Relaxed surfaces of La3Pt8Au (R3m)

Miller indices refer to the conventional cell with roughly a = 5.5 Å, c = 27.1 Å. A slab's termination, or an adsorbate's site, needn't be the most stable one. Unless it was free, the lattice is the bulk crystal's, which may come from another functional.

A (10-14) slab (3 Au, 9 La and 24 Pt atoms), relaxed in r2SCAN with the first 14 atoms held:
36
Lattice="5.4683 0 0 0 10.9718 0 0 0 26.9634" pbc="T T F"
La 2.734 8.626 11.398
La 2.734 2.72 11.693
Pt 1.354 0.123 12.546
Pt 4.115 0.123 12.546
Pt 1.366 5.631 12.539
Pt 4.103 5.631 12.539
Au 0 3.012 13.418
La 0 8.312 13.549
Pt 2.734 1.499 14.501
Pt 2.734 4.236 14.487
Pt 2.734 6.995 14.478
Pt 2.734 9.73 14.481
La 0 0.379 15.27
La 0 5.446 15.566
La 0 0.226 7.992
Pt 1.423 8.536 8.766
Pt 4.046 8.536 8.766
Pt 1.431 2.792 8.867
Pt 4.038 2.792 8.867
Au 2.734 0.209 9.089
La 2.734 5.593 9.314
Pt 0 6.989 10.506
Pt 0 4.308 10.581
Pt 0 1.52 10.747
Pt 0 9.754 10.688
Pt 1.362 8.37 16.343
Pt 4.107 8.37 16.343
Pt 1.379 2.835 16.411
Pt 4.089 2.835 16.411
La 2.734 10.886 17.665
Pt 0 9.852 18.136
Au 2.734 6.704 18.189
Pt 0 6.884 18.156
Pt 0 1.492 18.32
Pt 0 4.277 18.33
La 2.734 3.87 18.873

A (0001) slab (2 Au, 6 La and 16 Pt atoms), relaxed in r2SCAN with the first 11 atoms held:
24
Lattice="5.4683 0 0 -2.7342 4.7357 0 0 0 31.6925" pbc="T T F"
Pt -1.354 2.376 12.284
Pt 1.354 2.376 12.284
Pt 0 4.72 12.284
Au 0 0 14.146
Pt 0 3.157 14.532
La 2.734 1.579 14.9
Pt 0 1.577 16.793
Pt -1.368 3.947 16.793
Pt 1.368 3.947 16.793
La 2.734 1.579 18.404
Pt 0 0 19.028
Pt 1.347 0.778 7.947
Pt 4.121 0.778 7.947
Pt 2.734 3.181 7.947
La 0 3.157 9.128
Pt 2.734 1.579 10.1
La 0 0 10.911
La 0 3.157 19.898
Pt 1.38 0.797 21.241
Pt 4.088 0.797 21.241
Pt 2.734 3.142 21.241
Au 0 3.157 23.229
Pt 2.734 1.579 23.459
La 0 0 23.868

A (11-26) slab (5 Au, 15 La and 40 Pt atoms), relaxed in r2SCAN with the first 22 atoms held:
60
Lattice="9.4714 0 0 3.1571 10.5078 0 0 0 26.607" pbc="T T F"
Pt 4.736 0.228 11.324
Pt 5.526 2.871 11.332
Pt 10.261 2.87 11.335
Pt 6.314 5.49 11.329
Pt 7.111 8.112 11.311
Pt 11.847 8.099 11.333
La 7.893 0.542 11.516
La 9.471 6.234 11.783
Pt 3.156 2.159 12.501
Pt 4.72 7.394 12.489
La 7.893 3.535 13.34
Au 9.471 8.984 13.458
Pt 2.376 6.69 13.646
Pt 0.79 1.448 13.667
Pt 5.526 1.447 13.669
Pt 1.579 4.067 13.664
Pt 7.111 6.676 13.668
Pt 3.157 9.313 13.659
La 6.314 9.627 13.85
La 4.736 4.812 14.117
Pt 7.891 0.736 14.836
Pt 9.456 5.971 14.824
Pt 4.725 10.295 8.193
Pt 3.189 4.965 8.255
La 8.079 6.476 8.522
Pt 7.075 9.263 8.902
Au 6.432 1.251 8.952
Pt 5.581 4.402 9.025
Pt 10.971 6.886 9.045
Pt 11.712 9.624 9.049
Pt 9.383 1.686 9.127
La 3.18 1.822 9.121
Pt 10.222 4.336 9.105
La 4.617 7.676 9.321
Pt 9.418 8.802 10.113
Pt 7.876 3.632 10.17
La 3.199 4.926 11.049
Au 4.788 10.348 11.209
Au 4.654 7.556 15.642
La 2.778 2.255 15.72
Pt 5.448 0.066 15.92
Pt 3.982 10.484 15.94
Pt 6.234 2.644 15.988
Pt 7.102 5.243 16.016
Pt 2.391 5.284 15.973
Pt 7.908 7.852 16.025
La 11.004 8.363 16.127
Pt 6.32 9.773 17.135
Pt 4.741 4.551 17.192
La 8.376 1.167 17.921
La 9.574 5.177 17.916
Pt 3.141 6.474 18.229
Pt 3.938 9.06 18.211
Pt 1.705 1.224 18.302
Pt 2.443 3.731 18.305
Pt 7.133 3.72 18.306
Pt 8.763 9.299 18.267
La 6.097 7.038 18.358
La 4.696 1.518 18.627
Au 10.995 8.398 19.236

A (01-12) slab (6 Au, 18 La and 48 Pt atoms), relaxed in r2SCAN with the first 32 atoms held:
72
Lattice="9.512 0 0 0 10.9366 0 0 0 29.1173" pbc="T T F"
Pt 0.208 0 11.754
Pt 4.938 2.734 11.76
Pt 0.208 5.468 11.754
Pt 4.938 8.202 11.76
La 1.728 2.734 12.287
La 1.728 8.202 12.287
Au 6.699 0 12.363
Au 6.699 5.468 12.363
Pt 1.792 0 13.983
Pt 4.16 1.38 13.971
Pt 8.934 1.366 13.985
Pt 6.539 2.734 13.98
Pt 4.16 4.088 13.971
Pt 8.934 4.103 13.985
Pt 1.792 5.468 13.983
Pt 4.16 6.849 13.971
Pt 8.934 6.834 13.985
Pt 6.539 8.202 13.98
Pt 4.16 9.556 13.971
Pt 8.934 9.571 13.985
La 6.363 0 15.591
La 6.363 5.468 15.591
La 2.091 2.734 15.761
La 2.091 8.202 15.761
Pt 3.367 0 16.227
Pt 8.148 2.734 16.221
Pt 3.367 5.468 16.227
Pt 8.148 8.202 16.221
La 0.157 0 16.754
Au 5.128 2.734 16.83
La 0.157 5.468 16.754
Au 5.128 8.202 16.83
La 3.307 10.821 8.086
Au 8.131 8.231 8.338
Pt 5.73 9.582 9.342
Pt 5.705 1.295 9.538
Pt 3.361 2.651 9.523
Pt 5.801 6.87 9.52
Pt 0.966 9.569 9.482
Pt 1.041 1.343 9.591
Pt 5.771 4.105 9.578
Pt 8.131 5.565 9.617
Pt 0.991 6.902 9.641
Pt 3.336 8.271 9.559
Pt 8.088 10.867 9.607
Pt 1.04 4.041 9.685
La 7.938 2.756 10.969
La 3.634 5.473 10.961
La 7.892 8.189 11.241
La 3.719 10.928 11.348
Pt 7.347 9.57 18.326
Pt 2.607 4.103 18.385
Pt 4.98 5.478 18.4
Pt 7.387 6.824 18.372
Pt 0.194 8.223 18.379
Pt 7.424 1.336 18.476
Pt 2.604 1.354 18.455
Pt 0.243 2.729 18.464
Pt 7.401 4.115 18.482
Pt 2.503 6.802 18.524
Pt 2.508 9.605 18.517
Pt 4.975 10.933 18.456
La 5.055 2.681 19.939
La 4.701 8.24 19.965
La 0.445 0.267 20.33
La 0.372 5.218 20.324
Pt 1.999 2.858 20.694
Pt 6.547 5.877 20.702
Pt 6.818 10.583 20.699
Pt 1.294 8.167 20.769
Au 3.631 5.29 20.981
La 8.05 8.204 21.338

A (01-12) slab (3 Au, 9 La and 24 Pt atoms), relaxed in r2SCAN with the first 12 atoms held:
36
Lattice="5.4683 0 0 0 9.512 0 0 0 27.4357" pbc="T T F"
La 2.734 7.934 12.287
La 0 3.662 12.458
Pt 0 0.208 12.917
Pt 2.734 4.938 12.923
La 2.734 1.728 13.451
Au 0 6.699 13.526
Pt 0 1.792 15.146
Pt 1.38 4.16 15.135
Pt 4.088 4.16 15.135
Pt 2.734 6.539 15.143
Pt 1.366 8.934 15.148
Pt 4.103 8.934 15.148
La 2.734 5.624 7.959
La 0 9.279 7.988
Pt 2.734 1.888 8.436
Pt 0 6.443 8.385
La 0 3.309 8.957
Au 2.734 8.522 9.044
Pt 1.356 1.033 10.694
Pt 4.112 1.033 10.694
Pt 2.734 3.382 10.675
Pt 1.349 5.721 10.66
Pt 4.12 5.721 10.66
Pt 0 8.107 10.677
La 0 6.364 16.806
La 2.734 2.084 16.967
Pt 0 3.352 17.339
Pt 2.734 8.149 17.307
La 0 0.154 18.257
Au 2.734 4.925 19.358
Pt 2.734 0.186 19.531
Pt 1.363 2.542 19.542
Pt 4.105 2.542 19.542
Pt 0 4.952 19.45
Pt 1.351 7.301 19.452
Pt 4.118 7.301 19.452

A (11-23) slab (8 Au, 24 La and 64 Pt atoms), relaxed in r2SCAN with the first 38 atoms held:
96
Lattice="9.512 0 0 3.1437 18.6801 0 0 0 26.108" pbc="T T F"
Pt 3.364 5.837 11.087
Pt 4.936 15.177 11.087
La 3.662 2.585 11.341
La 5.234 11.925 11.341
Pt 9.72 2.365 11.744
Pt 10.506 7.035 11.742
Pt 5.732 7.055 11.737
Pt 11.291 11.705 11.744
Pt 7.304 16.395 11.737
Pt 12.078 16.375 11.742
Au 6.699 2.074 12.279
Au 8.271 11.414 12.279
Pt 8.111 8.24 12.392
Pt 9.683 17.58 12.392
La 7.934 5.068 12.499
La 9.506 14.408 12.499
Pt 4.16 0.092 13.032
Pt 5.732 9.433 13.032
Pt 8.934 0.099 13.051
Pt 4.938 4.764 13.057
Pt 10.506 9.439 13.051
Pt 6.51 14.104 13.057
La 1.728 4.511 13.521
La 3.3 13.851 13.521
Pt 1.792 1.299 13.702
Pt 3.364 10.639 13.702
La 3.662 7.387 13.956
La 5.234 16.728 13.956
Pt 4.16 2.517 14.352
Pt 8.934 2.498 14.357
Pt 9.72 7.168 14.36
Pt 10.506 11.838 14.357
Pt 5.732 11.857 14.352
Pt 11.291 16.508 14.36
Au 6.699 6.876 14.895
Au 8.271 16.216 14.895
Pt 6.539 3.702 15.007
Pt 8.111 13.042 15.007
Pt 7.045 13.805 7.742
La 4.35 13.605 8.054
Pt 2.798 9.045 8.239
Pt 4.3 18.421 8.237
La 2.907 4.203 8.306
Pt 3.35 1.204 8.686
Pt 4.953 10.546 8.704
La 6.973 16.489 8.65
La 5.577 7.218 8.767
Pt 1.867 6.8 9.103
Pt 3.39 16.187 9.141
Pt 0.949 2.23 9.177
Pt 2.535 11.537 9.187
Pt 5.692 2.293 9.282
Pt 7.329 11.573 9.286
Au 8.52 6.464 9.474
Au 10.005 15.869 9.592
La 7.867 0.302 9.832
La 9.487 9.606 9.819
Pt 8.064 3.454 9.89
Pt 9.684 12.773 9.878
Pt 5.722 4.739 10.234
Pt 6.605 9.286 10.433
Pt 7.337 14.032 10.407
Pt 8.151 18.59 10.386
Pt 0.977 4.613 10.468
Pt 2.559 13.955 10.461
La 3.309 8.994 10.967
La 4.877 18.34 10.969
La 8.025 9.856 15.108
La 6.465 0.552 15.169
Pt 4.129 4.91 15.55
Pt 3.353 0.258 15.613
Pt 8.999 4.85 15.635
Pt 4.911 9.542 15.604
Pt 10.624 14.146 15.695
Pt 5.714 14.21 15.702
Pt 3.41 15.484 16.294
Pt 1.815 6.097 16.354
La 1.861 2.811 16.683
La 3.684 12.226 16.685
Pt 8.245 2.274 16.883
Pt 8.885 7.287 16.871
Pt 9.645 11.687 16.876
Pt 5.812 16.608 16.883
Pt 10.352 16.605 16.862
Pt 4.163 7.287 16.995
La 1.645 9.008 17.138
Pt 6.608 8.393 17.402
La 6.522 5.124 17.548
La 8.064 14.504 17.478
Pt 8.18 17.944 17.464
La 12.57 18.228 17.494
Au 7.118 11.139 17.879
Au 4.785 2.114 18.003
Pt 2.575 0.35 18.136
Pt 3.756 4.694 18.084
Pt 4.427 9.89 18.13

A (11-20) slab (4 Au, 12 La and 32 Pt atoms), relaxed in r2SCAN:
48
Lattice="9.4714 0 0 3.1571 8.9728 0 0 0 26.5793" pbc="T T F"
Pt 3.729 6.449 8.016
Pt 2.694 2.163 8.202
La 4.907 3.683 8.766
Au 11.229 8.396 8.925
La 10.901 5.095 8.992
Pt 6.263 6.284 9.24
La 7.848 8.902 9.348
Pt 9.544 1.956 9.404
Pt 7.861 4.074 9.39
Pt 4.735 8.621 9.362
Pt 7.047 1.706 10.387
Pt 8.622 6.363 10.549
Pt 3.895 6.296 10.58
Pt 2.404 1.788 10.757
Pt 4.782 1.909 11.921
La 9.521 3.493 11.899
Pt 3.154 4.076 11.908
La 6.276 4.887 11.903
Pt 10.975 6.263 11.893
La 12.561 8.933 11.914
Au 6.281 8.105 12.017
Pt 9.42 8.556 11.957
Pt 7.171 1.883 13.169
Pt 3.919 6.318 13.278
Pt 8.654 6.318 13.302
Pt 2.436 1.883 13.41
Au 11.017 8.105 14.562
Pt 4.684 8.556 14.623
Pt 9.518 1.909 14.659
La 4.785 3.493 14.681
Pt 7.89 4.076 14.671
La 11.012 4.887 14.676
Pt 6.239 6.263 14.687
La 7.826 8.933 14.665
Pt 7.14 1.788 15.823
Pt 8.631 6.296 16
Pt 3.886 6.363 16.03
Pt 2.311 1.706 16.192
Pt 4.808 1.956 17.176
Pt 3.125 4.074 17.19
Pt 9.471 8.621 17.217
La 12.584 8.902 17.231
Pt 10.999 6.284 17.339
La 6.166 5.095 17.587
Au 6.493 8.396 17.654
La 9.642 3.683 17.813
Pt 7.43 2.163 18.378
Pt 8.465 6.449 18.563

A (21-34) slab (6 Au, 18 La and 48 Pt atoms), relaxed in r2SCAN with the first 28 atoms held:
72
Lattice="9.512 0 0 3.1437 14.1221 0 0 0 26.0173" pbc="T T F"
Pt 2.566 6.31 11.278
Pt 7.304 6.33 11.28
Pt 4.138 13.373 11.276
Pt 8.876 13.37 11.296
Au 8.271 1.335 11.669
La 4.872 8.444 11.727
Pt 1.779 1.72 12.141
Pt 4.936 5.253 12.144
Pt 8.082 8.778 12.136
Pt 11.255 12.317 12.146
La 5.234 2.011 12.496
La 11.078 9.18 12.628
Pt 2.566 4.195 13.006
Pt 7.304 4.192 13.026
Pt 4.138 11.254 13.008
Pt 8.876 11.274 13.009
Au 9.843 6.279 13.399
La 6.444 13.387 13.457
Pt 9.683 3.138 13.876
Pt 3.351 6.664 13.87
Pt 6.508 10.197 13.874
Pt 9.654 13.721 13.866
La 6.806 6.955 14.226
La 9.506 0.001 14.358
Pt 2.566 2.075 14.738
Pt 7.304 2.095 14.739
Pt 4.138 9.138 14.736
Pt 8.876 9.136 14.756
Pt 5.674 3.637 7.995
Au 10.283 3.567 7.961
Pt 7.207 10.594 8.071
La 5.22 12.841 8.233
Pt 8.055 12.939 8.746
Pt 1.974 5.819 8.792
Pt 8.077 2.326 8.896
La 5.122 6.343 8.902
Pt 4.938 9.493 8.911
La 11.05 13.311 9.325
Au 9.848 10.241 9.384
Pt 0.879 1.209 9.465
Pt 5.701 1.347 9.554
La 3.303 3.267 9.591
Pt 7.32 8.401 9.567
Pt 2.592 8.441 9.667
Pt 3.222 10.965 10.318
Pt 3.343 0.305 10.396
Pt 6.483 3.836 10.456
Pt 9.708 7.416 10.461
La 6.847 11.154 10.825
La 9.537 4.29 10.907
Au 11.193 11.336 15.007
La 4.856 4.158 15.15
Pt 4.956 11.591 15.488
Pt 11.231 8.06 15.584
Pt 4.984 0.994 15.673
Pt 8.126 4.467 15.679
La 1.504 4.914 16.154
La 8.381 12.063 16.312
Pt 8.859 6.958 16.375
Pt 5.764 14.012 16.404
Pt 4.125 7.132 16.509
Pt 10.607 14.075 16.497
Au 0.501 1.848 17.039
Pt 6.465 6.005 17.106
Pt 3.341 12.979 17.138
Pt 3.316 2.42 17.227
La 6.592 8.96 17.269
Pt 9.507 9.534 17.284
La 2.902 10.065 17.491
La 6.95 2.541 17.619
Pt 4.224 4.78 17.783
Pt 5.616 11.49 17.998

A (02-21) slab (5 Au, 15 La and 40 Pt atoms), relaxed in r2SCAN with the first 24 atoms held:
60
Lattice="5.4683 0 0 -2.7342 18.0148 0 0 0 27.0092" pbc="T T F"
La 0 4.697 11.403
Pt 2.734 6.049 11.537
Pt -1.38 15.058 11.514
Pt 1.38 15.058 11.514
Au 0 7.905 11.685
Pt 0 12.768 12.113
La 0 17.594 12.537
Pt 0 1.465 12.705
Pt -1.366 10.472 12.703
Pt 1.366 10.472 12.703
La 2.734 3.07 12.845
Pt 2.734 8.151 13.291
La 2.734 13.497 13.762
Pt 1.38 5.844 13.873
Pt 4.088 5.844 13.873
Pt 0 14.849 13.896
Au 2.734 16.704 14.044
Pt 0 3.553 14.472
La 0 8.379 14.896
Pt 1.366 1.257 15.061
Pt 4.103 1.257 15.061
Pt 2.734 10.265 15.064
La 0 11.87 15.203
Pt 0 16.951 15.65
La 0.004 3.767 8.049
Pt 2.733 1.713 8.076
La 2.736 17.946 8.085
Pt -1.4 10.998 8.247
Pt 1.404 10.994 8.248
Pt -0.002 8.563 8.772
La 0 13.945 8.823
Pt 1.321 6.218 9.127
Pt 4.148 6.216 9.127
Pt 2.735 15.263 9.146
Au 0.002 17.058 9.272
Pt 2.734 3.976 9.646
La 2.734 8.775 10.092
Pt 1.36 1.74 10.384
Pt 4.11 1.741 10.382
Pt 0.001 10.677 10.449
La 2.735 12.332 10.494
Pt 2.734 17.376 10.974
La 2.735 4.328 16.116
Pt 0.001 5.632 16.207
Pt -1.343 14.608 16.214
Pt 1.343 14.609 16.214
Pt 2.734 12.357 16.874
La 2.733 17.223 17.185
Pt 2.734 0.995 17.442
Pt -1.325 10.121 17.355
Pt 1.326 10.121 17.356
Pt 0 7.804 17.82
Au 2.734 7.796 17.758
La 0.001 2.841 17.926
Pt 1.364 5.522 18.504
Pt 4.105 5.521 18.504
La -0.001 13.047 18.513
Pt 2.734 14.627 18.539
Au -0.002 16.121 18.562
Pt 2.735 3.192 18.859

A (2 1 -3 10) slab (7 Au, 21 La and 56 Pt atoms), relaxed in r2SCAN with the first 28 atoms held:
84
Lattice="10.9718 0 0 -2.7254 14.2088 0 0 0 25.7947" pbc="T T F"
Pt 2.905 8.974 11.242
Pt 8.369 8.961 11.246
Au 0.287 7.421 11.715
La 5.587 7.385 11.841
La 8.626 1.655 12.007
Pt 1.511 4.499 11.998
Pt 4.269 4.501 11.99
Pt 7.005 4.5 11.993
Pt 9.745 4.495 12.013
Pt 2.905 11.608 11.988
Pt 8.369 11.617 11.998
La 2.72 1.574 12.291
Pt 0.123 0.013 12.736
Pt 5.631 0.027 12.733
Au 0.287 12.682 13.206
La 5.587 12.646 13.332
Pt 0.123 2.67 13.489
Pt 5.631 2.66 13.479
La 8.626 6.916 13.498
Pt -1.226 9.756 13.503
Pt 1.511 9.76 13.489
Pt 4.269 9.763 13.48
Pt 7.005 9.762 13.484
La 2.72 6.835 13.782
Pt 0.123 5.275 14.227
Pt 5.631 5.288 14.223
Au 3.012 3.735 14.696
La 8.312 3.699 14.822
La -2.579 13.634 8.085
Au 8.95 10.45 8.275
Pt 5.435 12.607 8.322
Pt 0.018 12.303 8.512
La 2.825 11.172 8.644
Pt 7.185 8.258 8.931
Pt 8.509 1.127 9.133
La 5.58 5.367 9.092
Pt 4.497 8.207 9.143
Pt 1.647 8.349 9.058
Pt 2.777 1.043 9.201
Pt -0.992 8.049 9.239
La 0.17 5.314 9.423
Au 0.209 2.217 9.622
Pt 8.151 3.636 9.724
Pt 2.989 3.571 9.803
La 5.581 1.808 9.961
La 6.051 10.576 10.261
Pt 8.255 6.304 10.435
Pt 2.949 6.337 10.464
Pt 1.554 13.366 10.463
Pt 4.283 13.465 10.525
Pt 7.008 13.411 10.564
Pt -1.199 13.397 10.666
La 0.038 10.471 10.82
Pt 9.716 0.776 14.903
Pt 5.686 7.922 14.923
Pt 1.458 0.817 14.989
Pt 4.195 0.821 15.03
Pt 0.123 7.94 14.985
La 8.597 12.148 15.033
Pt 6.962 0.847 15.05
La 2.691 12.006 15.185
Pt 5.663 10.584 15.619
Pt 0.128 10.545 15.679
Pt 1.56 6.144 16.447
Pt 7.051 6.086 16.355
Pt 4.224 6.164 16.374
Pt 5.624 13.223 16.416
Pt 9.713 6.199 16.49
Pt 0.011 13.214 16.502
La 0.359 3.326 16.606
La 8.198 8.866 16.628
La 5.349 3.075 16.826
Pt 8.705 1.557 17.222
Au 4.147 8.733 17.196
Pt 2.611 1.573 17.285
Au 2.943 13.969 17.482
Pt 8.391 4.109 17.556
Pt 2.926 4.184 17.661
La 1.25 8.633 17.736
Pt 4.148 11.362 17.683
Pt 7.064 11.411 17.766
Pt 1.505 11.456 17.845
Pt -1.278 11.191 17.855
La -2.554 14.068 17.977

A (12-32) slab (6 Au, 18 La and 48 Pt atoms), relaxed in r2SCAN with the first 28 atoms held:
72
Lattice="10.9718 0 0 -2.7956 11.936 0 0 0 26.0722" pbc="T T F"
Pt -0.193 10.166 11.142
Pt 5.271 10.17 11.155
La -0.136 5.104 11.369
Au 5.164 5.231 11.399
Pt -0.18 2.003 12.045
Pt -1.569 7.946 12.038
Pt 1.171 7.966 12.042
Pt 3.907 7.969 12.043
Pt 6.665 7.961 12.041
Pt 5.328 1.993 12.055
La 8.181 10.68 12.681
La 2.276 10.967 12.749
Pt 2.545 5.773 12.929
Pt 8.053 5.769 12.916
La 8.111 0.707 13.143
Au 2.438 0.835 13.173
Pt 6.677 3.55 13.812
Pt 1.181 3.573 13.817
Pt 3.94 3.564 13.815
Pt 9.418 3.57 13.817
Pt -0.193 9.533 13.829
Pt 5.271 9.543 13.819
La 5.456 6.284 14.455
La -0.45 6.571 14.523
Pt -0.18 1.377 14.704
Pt 5.328 1.373 14.69
La 2.59 8.247 14.917
Au 7.889 8.375 14.947
La 7.98 1.785 8.019
Au 2.582 2.209 8.293
Pt -0.376 10.603 8.577
Pt 5.235 10.647 8.564
Pt 9.371 4.687 8.732
Pt 6.652 4.764 8.691
Pt 1.172 4.789 8.818
Pt 3.894 4.763 8.801
Au 7.903 10.085 8.813
La -0.706 7.818 9.098
Pt 5.356 2.521 9.215
La 5.56 7.575 9.24
La 2.499 9.774 9.257
Pt -0.168 2.553 9.374
Pt 3.962 0.37 10.088
Pt 2.555 6.681 10.118
Pt 1.216 0.442 10.311
Pt 6.675 0.392 10.273
Pt 9.431 0.421 10.312
Pt 8.022 6.43 10.259
La 2.764 3.159 11.046
La 7.77 3.422 11.014
Pt 2.497 5.163 15.511
Pt 8.067 5.107 15.574
Pt -1.594 11.124 15.591
Pt 1.158 11.078 15.642
Pt 3.889 11.143 15.617
Pt 6.619 11.179 15.58
La 2.68 1.994 16.258
La 7.863 2.12 16.481
Pt 5.237 9.01 16.512
Pt -0.187 8.932 16.562
Pt 3.913 6.836 17.16
Pt 6.648 6.863 17.171
Pt -0.214 1.252 17.3
Pt -1.574 6.731 17.31
Pt 1.181 6.757 17.276
Pt 5.278 0.838 17.362
La 8.04 9.532 17.673
La -0.164 4.108 17.753
La 2.523 9.833 17.93
Pt 2.754 4.467 17.99
Pt 7.772 4.531 18.094
Au 5.267 3.356 18.246

A (10-11) slab (3 Au, 9 La and 24 Pt atoms), relaxed in r2SCAN with the first 12 atoms held:
36
Lattice="5.4683 0 0 -2.7342 9.1106 0 0 0 28.7022" pbc="T T F"
Pt 0 0.179 12.484
La 2.734 4.266 13.368
Pt 0 2.679 13.649
Pt -1.38 7.211 13.643
Pt 1.38 7.211 13.643
La 2.734 0.815 13.975
Pt 0 5.154 14.814
Au 0 0.346 15.66
Pt 1.366 3.089 15.978
Pt 4.103 3.089 15.978
Pt 0 7.626 15.998
La 2.734 6.285 16.218
Pt -0.004 8.435 8.313
La -0.017 3.61 8.54
Pt 2.734 1.784 9.036
Pt -1.336 6.221 8.952
Pt 1.324 6.223 8.961
La 2.729 9.023 9.429
Pt 2.729 4.262 10.069
Au -0.006 8.628 11.194
Pt 1.357 2.307 11.316
Pt 4.097 2.303 11.32
Pt 2.737 6.731 11.333
La -0.001 5.446 11.54
Pt 2.728 0.996 17.138
La -0.049 5.116 18.066
Pt 2.69 3.561 18.246
Pt -1.277 7.989 18.288
Pt 1.422 8.039 18.32
La -0.1 1.66 18.709
Pt 2.79 6.028 19.566
Pt 3.984 3.819 20.544
Pt 1.14 4.066 20.454
Pt -2.381 8.641 20.611
Au 2.363 1.501 20.772
La 0.219 7.35 20.906
